Relaxed surfaces of SnSe (R3m)

Miller indices refer to the conventional cell with roughly a = 4.2 Å, c = 10.8 Å. A slab's termination, or an adsorbate's site, needn't be the most stable one. Unless it was free, the lattice is the bulk crystal's, which may come from another functional.

A (01-12) slab (5 Se and 5 Sn atoms), relaxed in r2SCAN+rVV10 with the first 2 atoms held:
10
Lattice="4.224 0 0 0 4.2641 0 0 0 26.3812" pbc="T T F"
Se 0 4.163 13.141
Sn 2.112 2.171 13.24
Sn 2.112 2.258 7.311
Se 0 4.132 7.305
Sn 0 0.004 10.11
Se 2.112 2.046 10.119
Sn 0 0.042 16.252
Se 2.112 2.087 16.292
Sn 2.112 2.316 19.098
Se 0 4.185 19.062
